Relaxed point defects in SiO2 (Cm)

Each is one defect in a periodic cell, named by the atoms that it adds and removes. Nearby atoms may have rearranged, and its site needn't be the most stable one. Unless it was free, the lattice is the bulk crystal's, which may come from another functional.

Nb in place of one Si atom (NbO48Si23, charge +1), loosely relaxed in r2SCAN:
72
Lattice="-10.4366 0 0.0175 -2.833 7.5412 -8.5922 -2.833 -7.5412 -8.5922" pbc="T T T"
Si -5.548 -1.728 -14.144
Si -8.642 -1.608 -14.037
Si -8.795 1.475 -13.952
Nb -5.418 1.545 -14.034
O -4.918 -0.227 -13.821
O -9.121 -0.081 -13.795
O -7.072 -1.721 -13.631
O -7.195 1.689 -13.528
O -4.642 -2.769 -13.368
O -9.504 -2.561 -13.109
O -14.695 2.594 -13.043
O -9.656 2.35 -12.948
Si -9.73 -3.793 -12.097
Si -4.499 -3.715 -12.06
Si -9.761 3.707 -12.068
Si -4.41 3.759 -11.891
O -5.879 -3.702 -11.256
O -11.109 -3.487 -11.338
O -5.879 3.608 -11.286
O -11.099 3.559 -11.21
O -8.512 -3.928 -11.07
O -13.731 -3.154 -11.131
O -8.476 3.874 -11.131
O -13.716 3.402 -10.818
Si -7.141 -3.763 -10.267
Si -12.362 -3.489 -10.348
Si -7.13 3.772 -10.274
Si -12.277 3.645 -10.136
O -12.482 -4.988 -9.727
O -12.302 5.143 -9.532
O -7.195 -2.392 -9.426
O -6.934 5.119 -9.415
O -6.99 -5.034 -9.28
O -7.182 2.479 -9.321
O -12.163 -2.407 -9.17
O -4.412 5.828 -9.093
O -4.469 -5.722 -8.964
O -12.121 2.519 -9.008
Si -13.324 -5.942 -8.78
O -9.66 -1.783 -8.655
Si -13.295 6.053 -8.674
O -7.719 0.019 -8.62
O -9.633 1.832 -8.604
Si -5.995 -5.971 -8.461
Si -5.932 6.012 -8.542
Si -8.078 -1.535 -8.4
O -11.55 0.029 -8.317
Si -8.06 1.566 -8.333
Si -11.199 -1.546 -8.21
Si -11.16 1.586 -8.126
O -2.5 -5.537 -7.234
O -2.648 5.659 -7.139
O -5.988 5.547 -6.997
O -6.087 -5.588 -6.886
O -7.709 -1.995 -6.898
O -7.7 1.938 -6.806
O -11.419 -2.043 -6.674
O -11.341 2.023 -6.581
Si -7.9 -1.598 -5.347
Si -7.878 1.467 -5.271
Si -11.03 -1.565 -5.173
O -7.44 -0.075 -5.111
Si -10.997 1.504 -5.09
O -11.442 -0.033 -4.956
O -9.452 -1.785 -4.924
O -9.416 1.646 -4.814
O -6.989 -2.565 -4.452
O -6.957 2.372 -4.33
O -1.411 -2.398 -4.077
O -1.359 2.336 -3.99
O -10.073 0.06 -0.344
O -3.54 0.019 -0.059

Nb in place of one Si atom (NbO48Si23, charge -1), loosely relaxed in r2SCAN:
72
Lattice="-10.4366 0 0.0175 -2.833 7.5412 -8.5922 -2.833 -7.5412 -8.5922" pbc="T T T"
Si -5.351 -1.592 -14.095
Nb -4.725 1.618 -13.961
Si -8.52 -1.477 -13.872
O -13.454 2.105 -13.885
O -6.929 -1.706 -13.78
Si -8.392 1.569 -13.811
O -6.822 1.728 -13.701
O -4.683 -0.264 -13.479
O -8.882 0.038 -13.503
O -4.646 -2.88 -13.434
O -9.259 -2.489 -12.871
O -9.256 2.454 -12.765
Si -4.554 -3.762 -12.094
Si -4.62 3.47 -12.079
Si -9.687 -3.789 -12.036
Si -9.709 3.792 -12.016
O -11.054 -3.428 -11.274
O -5.899 -3.64 -11.218
O -13.711 -3.265 -11.229
O -11.075 3.544 -11.195
O -13.748 3.326 -11.072
O -5.898 3.728 -11.085
O -8.498 -4.168 -11.013
O -8.532 4.254 -11.01
Si -12.378 -3.565 -10.375
Si -12.395 3.608 -10.27
Si -7.144 -3.81 -10.209
Si -7.19 3.933 -10.178
O -12.461 -5.07 -9.812
O -12.448 5.08 -9.581
O -7.32 -2.412 -9.417
O -7.41 2.591 -9.295
O -6.881 -4.996 -9.16
O -12.288 -2.474 -9.182
O -6.956 5.198 -9.202
O -12.271 2.499 -9.085
O -4.369 -5.557 -8.771
O -7.875 0.057 -8.797
Si -13.227 -5.93 -8.673
O -9.777 -1.783 -8.742
O -4.402 5.693 -8.695
O -6.19 -7.452 -8.593
Si -13.263 6.06 -8.602
Si -8.212 -1.487 -8.457
O -11.709 -0.003 -8.466
O -9.805 1.831 -8.506
Si -8.216 1.578 -8.363
Si -5.874 -5.896 -8.283
Si -11.316 -1.563 -8.282
Si -5.934 6.062 -8.325
Si -11.361 1.551 -8.169
O -12.626 -5.577 -7.243
O -12.728 5.888 -7.087
O -7.867 -1.787 -6.908
O -7.775 1.798 -6.825
O -6.196 5.712 -6.773
O -6.088 -5.584 -6.723
O -11.478 -1.985 -6.735
O -11.632 1.858 -6.598
Si -8.05 -1.58 -5.313
Si -8.039 1.491 -5.263
Si -11.155 -1.683 -5.178
Si -11.181 1.426 -5.1
O -9.576 -1.887 -4.894
O -11.504 -0.131 -4.877
O -7.665 -0.048 -4.943
O -9.6 1.737 -4.918
O -7.079 -2.56 -4.505
O -7.111 2.471 -4.395
O -1.602 -2.61 -4.249
O -1.55 2.244 -3.988
O -10.207 0.047 -0.477

Nb in place of one Si atom (NbO48Si23, charge -3, atomic moments summing to 0.9 μB), relaxed in r2SCAN:
72
Lattice="-10.4366 0 0.0175 -2.833 7.5412 -8.5922 -2.833 -7.5412 -8.5922" pbc="T T T"
Nb -5.688 2.192 -14.48
Si -5.635 -1.331 -13.896
Si -8.922 1.524 -13.929
Si -8.786 -1.506 -13.84
O -5.168 0.157 -13.823
O -9.387 -0.019 -13.65
O -7.218 -1.607 -13.481
O -7.421 1.745 -13.514
O -14.531 2.751 -13.302
O -9.852 2.519 -13.017
O -4.744 -2.308 -12.933
O -9.647 -2.437 -12.837
Si -9.723 -3.866 -12.085
Si -4.453 -3.613 -12.053
Si -9.621 3.836 -12.095
Si -4.21 3.777 -12.123
O -8.188 3.875 -11.352
O -8.385 -4.067 -11.216
O -5.567 3.617 -11.23
O -11.019 -3.911 -11.137
O -5.75 -3.921 -11.147
O -13.594 -3.361 -11.103
O -13.399 3.556 -11.106
O -10.771 3.897 -10.97
Si -6.925 3.631 -10.38
Si -7.09 -3.984 -10.268
Si -12.331 -3.797 -10.179
Si -12.135 3.678 -10.149
O -7.097 2.228 -9.598
O -12.587 -5.206 -9.471
O -7.077 -5.329 -9.376
O -7.169 -2.671 -9.331
O -12.02 2.308 -9.307
O -6.877 4.822 -9.266
O -12.329 4.943 -9.173
O -12.065 -2.606 -9.113
O -4.557 -5.926 -8.93
O -7.656 -0.169 -8.884
O -9.529 1.795 -8.817
O -11.443 -0.119 -8.686
O -4.428 5.561 -8.742
O -6.438 7.33 -8.652
O -9.585 -2.047 -8.626
Si -7.981 1.383 -8.532
Si -6.061 -6.18 -8.442
Si -8.026 -1.67 -8.393
Si -11.048 1.418 -8.369
Si -5.978 5.81 -8.357
Si -2.877 5.92 -8.366
Si -2.981 -6.093 -8.328
Si -11.114 -1.646 -8.238
O -7.464 1.853 -7.06
O -6.392 -5.75 -6.917
O -7.554 -1.936 -6.869
O -11.407 1.876 -6.855
O -6.211 5.518 -6.776
O -2.652 5.58 -6.811
O -3.385 -3.846 -6.683
O -11.396 -1.833 -6.657
Si -7.872 1.556 -5.511
Si -7.866 -1.489 -5.343
Si -10.933 1.649 -5.323
Si -10.944 -1.419 -5.156
O -9.373 2.042 -5.113
O -7.475 0.054 -5.04
O -9.388 -1.82 -4.898
O -11.247 0.142 -4.836
O -6.918 2.511 -4.608
O -6.889 -2.373 -4.409
O -11.802 2.645 -4.399
O -1.367 -2.221 -4.069
O -10.165 -0.111 -0.184

Nb in place of one Si atom (NbO48Si23, charge -2, atomic moments summing to 0.7 μB), loosely relaxed in r2SCAN:
72
Lattice="-10.4366 0 0.0175 -2.833 7.5412 -8.5922 -2.833 -7.5412 -8.5922" pbc="T T T"
Si -5.364 -1.535 -14.05
Si -8.536 -1.475 -13.896
Nb -15.002 1.681 -13.949
O -13.297 2.172 -13.879
O -6.958 -1.732 -13.789
Si -8.364 1.548 -13.832
O -6.812 1.653 -13.736
O -4.694 -2.899 -13.458
O -8.933 0.028 -13.527
O -4.715 -0.275 -13.368
O -9.298 -2.492 -12.905
O -9.246 2.447 -12.789
Si -4.554 -3.735 -12.104
Si -4.591 3.423 -12.118
Si -9.696 -3.781 -12.049
Si -9.701 3.768 -12.019
O -11.058 -3.422 -11.278
O -5.887 -3.647 -11.199
O -13.713 -3.202 -11.25
O -11.055 3.539 -11.171
O -5.888 3.683 -11.112
O -8.496 -4.149 -11.036
O -13.741 3.387 -11.029
O -8.519 4.237 -11.019
Si -12.393 -3.558 -10.39
Si -12.384 3.631 -10.252
Si -7.146 -3.822 -10.211
Si -7.163 3.906 -10.209
O -12.512 -5.077 -9.889
O -12.392 5.091 -9.526
O -7.332 -2.428 -9.41
O -7.414 2.577 -9.303
O -6.914 -5.023 -9.172
O -12.281 -2.486 -9.175
O -6.934 5.169 -9.224
O -12.254 2.503 -9.073
O -4.399 -5.567 -8.833
O -7.87 0.04 -8.789
Si -13.242 -5.916 -8.694
O -9.783 -1.786 -8.695
O -4.383 5.683 -8.694
O -6.197 -7.474 -8.62
Si -13.247 6.081 -8.581
O -9.798 1.801 -8.485
Si -8.211 -1.501 -8.441
O -11.716 -0.012 -8.445
Si -8.206 1.565 -8.366
Si -5.883 -5.916 -8.301
Si -5.92 6.044 -8.345
Si -11.331 -1.576 -8.248
Si -11.361 1.546 -8.158
O -12.631 -5.528 -7.305
O -12.743 5.944 -7.058
O -7.835 -1.795 -6.9
O -7.751 1.787 -6.828
O -6.208 5.697 -6.797
O -6.099 -5.604 -6.745
O -11.512 -1.982 -6.701
O -11.629 1.865 -6.589
Si -8.044 -1.59 -5.306
Si -8.026 1.483 -5.267
Si -11.171 -1.683 -5.138
Si -11.171 1.438 -5.09
O -9.575 -1.865 -4.913
O -11.496 -0.113 -4.875
O -7.648 -0.053 -4.946
O -9.585 1.741 -4.933
O -7.081 -2.564 -4.49
O -7.104 2.462 -4.392
O -1.585 -2.548 -4.145
O -1.518 2.262 -3.97
O -10.223 0.055 -0.506

Nb in place of one Si atom (NbO48Si23, atomic moments summing to 0.9 μB), loosely relaxed in r2SCAN:
72
Lattice="-10.4366 0 0.0175 -2.833 7.5412 -8.5922 -2.833 -7.5412 -8.5922" pbc="T T T"
O -8.834 0.223 -16.774
Si -5.562 -1.563 -13.947
Si -5.524 1.471 -13.885
Si -8.721 -1.511 -13.742
Si -8.655 1.614 -13.653
O -7.133 -1.793 -13.642
O -5.164 -0.059 -13.521
O -9.033 0.051 -13.454
O -7.057 1.786 -13.468
O -4.686 -2.604 -13.101
O -4.549 2.443 -13.074
O -9.479 -2.45 -12.679
O -9.461 2.472 -12.558
Si -9.648 -3.947 -12.081
Si -4.434 -3.812 -12.067
Si -4.449 3.714 -12.094
Si -10.017 3.888 -12
O -5.893 4.175 -11.571
O -11.547 3.765 -11.522
O -8.382 -4.339 -11.165
O -5.752 -4.069 -11.186
O -11.011 -4 -11.24
O -13.608 -3.461 -11.118
O -13.972 3.301 -10.813
O -9.189 4.327 -10.679
Si -7.08 -3.983 -10.293
Si -12.272 -3.764 -10.276
Nb -7.312 4.125 -10.305
Si -12.519 3.666 -10.233
O -7.233 -2.488 -9.708
O -7.223 2.288 -9.736
O -12.419 -5.093 -9.368
O -12.578 5.082 -9.441
O -12.03 -2.478 -9.345
O -12.07 2.485 -9.238
O -7.082 5.698 -9.228
O -6.973 -5.01 -9.046
O -7.683 -0.088 -8.875
O -9.591 1.751 -8.764
O -9.573 -1.883 -8.628
Si -7.977 -1.632 -8.576
O -11.495 -0.031 -8.641
Si -8.011 1.457 -8.614
O -4.414 -5.326 -8.519
O -4.546 5.592 -8.518
Si -2.92 -5.951 -8.407
Si -11.143 -1.582 -8.369
Si -11.136 1.52 -8.369
Si -2.98 6.01 -8.442
Si -5.916 -5.729 -8.072
Si -6.013 6.17 -8.133
O -7.376 -2.006 -7.119
O -7.556 1.89 -7.123
O -2.454 -5.83 -6.87
O -2.443 5.779 -6.934
O -11.5 -1.958 -6.836
O -11.363 1.871 -6.811
O -6.398 5.667 -6.643
O -6.224 -5.363 -6.528
Si -7.722 -1.55 -5.604
Si -7.762 1.5 -5.567
Si -10.911 -1.566 -5.383
O -9.312 -1.634 -5.427
O -7.258 -0.023 -5.334
Si -10.926 1.462 -5.312
O -9.324 1.631 -5.161
O -11.349 -0.063 -5.004
O -6.889 2.51 -4.68
O -7.01 -2.543 -4.569
O -11.436 -2.573 -4.274
O -11.707 2.381 -4.266
O -10.452 0.032 -0.238
